Relaxed surfaces of Hf3N2Au2 (Pmmn)

Miller indices refer to the conventional cell with roughly a = 3.2 Å, b = 4.5 Å, c = 14.0 Å. A slab's termination, or an adsorbate's site, needn't be the most stable one. Unless it was free, the lattice is the bulk crystal's, which may come from another functional.

A (001) slab (4 Au, 6 Hf and 4 N atoms), relaxed in r2SCAN:
14
Lattice="3.2136 0 0 0 4.5019 0 0 0 28.2884" pbc="T T F"
Au 2.41 1.125 7.61
Au 2.41 3.376 9.069
Hf 0.803 1.125 10.096
N 2.41 1.125 11.7
Hf 2.41 3.376 11.801
Hf 0.803 1.125 13.251
N 0.803 3.376 13.397
N 2.41 1.125 14.891
Hf 2.41 3.376 15.037
Hf 0.803 1.125 16.488
N 0.803 3.376 16.588
Hf 2.41 3.376 18.193
Au 0.803 1.125 19.219
Au 0.803 3.376 20.678
